Relaxed surfaces of TaPd5 (C2/m)

Miller indices refer to the conventional cell with roughly a = 8.8 Å, b = 4.0 Å, c = 5.5 Å, beta = 108.4°. A slab's termination, or an adsorbate's site, needn't be the most stable one. Unless it was free, the lattice is the bulk crystal's, which may come from another functional.

A (100) slab (20 Pd and 4 Ta atoms), relaxed in r2SCAN:
24
Lattice="3.8493 0 0 0 5.6001 0 0 0 30.3003" pbc="T T F"
Pd 0 2.832 7.502
Pd 0 5.521 7.513
Pd 1.925 1.38 8.838
Ta 1.925 4.186 8.87
Pd 0 2.823 10.18
Pd 0 5.581 10.237
Pd 1.925 1.354 11.713
Pd 1.925 4.197 11.654
Ta 0 0.001 13.047
Pd 0 2.801 13.04
Pd 1.925 1.408 14.44
Pd 1.925 4.247 14.398
Pd 0 0.011 15.861
Pd 0 2.773 15.902
Ta 1.925 1.419 17.253
Pd 1.925 4.218 17.26
Pd 0 0.066 18.587
Pd 0 2.823 18.646
Pd 1.925 1.439 20.063
Pd 1.925 4.197 20.12
Ta 0 2.834 21.43
Pd 0 0.04 21.462
Pd 1.925 1.498 22.787
Pd 1.925 4.188 22.798

A (310) slab (25 Pd and 5 Ta atoms), relaxed in r2SCAN:
30
Lattice="5.6001 0 0 1.4197 7.145 0 0 0 24.0592" pbc="T T F"
Pd 2.719 1.795 7.423
Pd 5.576 1.648 7.46
Pd 4.254 4.023 7.514
Pd 2.779 6.374 7.479
Pd 5.67 6.357 7.465
Ta 1.418 4.038 7.75
Pd 2.802 0.037 9.704
Ta 5.59 0.037 9.679
Pd 1.406 2.404 9.79
Pd 4.246 2.369 9.77
Pd 2.792 4.836 9.753
Pd 5.617 4.825 9.798
Pd 1.357 0.744 11.937
Pd 4.208 0.737 11.966
Pd 2.8 3.111 12.03
Ta 5.6 3.111 12.03
Pd 1.392 5.485 12.093
Pd 4.243 5.478 12.122
Pd 2.809 1.385 14.306
Pd 5.583 1.397 14.261
Pd 4.195 3.818 14.269
Pd 1.354 3.853 14.29
Pd 2.798 6.185 14.355
Ta 5.611 6.184 14.38
Ta 4.182 2.184 16.31
Pd 1.346 2.199 16.545
Pd 2.881 4.426 16.636
Pd 5.624 4.574 16.599
Pd 4.241 6.993 16.58
Pd 6.95 7.009 16.594

A (11-2) slab (25 Pd and 5 Ta atoms), relaxed in r2SCAN:
30
Lattice="4.8407 0 0 0.1372 8.277 0 0 0 24.0218" pbc="T T F"
Pd 2.514 1.355 7.443
Pd 0.074 2.655 7.438
Pd 2.558 4.095 7.491
Pd 0.11 5.605 7.453
Pd 2.542 6.911 7.518
Ta 4.974 8.249 7.72
Pd 3.278 0.009 9.744
Ta 3.318 2.756 9.655
Pd 0.919 4.096 9.716
Pd 0.851 1.33 9.755
Pd 3.324 5.433 9.783
Pd 0.948 6.839 9.777
Pd 1.792 2.718 11.937
Pd 4.131 1.283 12.011
Pd 4.18 4.034 11.974
Ta 1.78 5.421 12.011
Pd 4.22 6.809 12.047
Pd 1.767 8.125 12.085
Pd 2.611 4.003 14.245
Pd 0.235 5.41 14.239
Pd 2.571 1.235 14.267
Pd 0.144 2.556 14.278
Pd 2.64 6.747 14.305
Ta 0.241 8.087 14.367
Ta 3.426 2.594 16.302
Pd 1.018 3.932 16.504
Pd 1.002 6.748 16.53
Pd 0.908 1.211 16.579
Pd 3.449 5.237 16.568
Pd 3.485 8.188 16.584
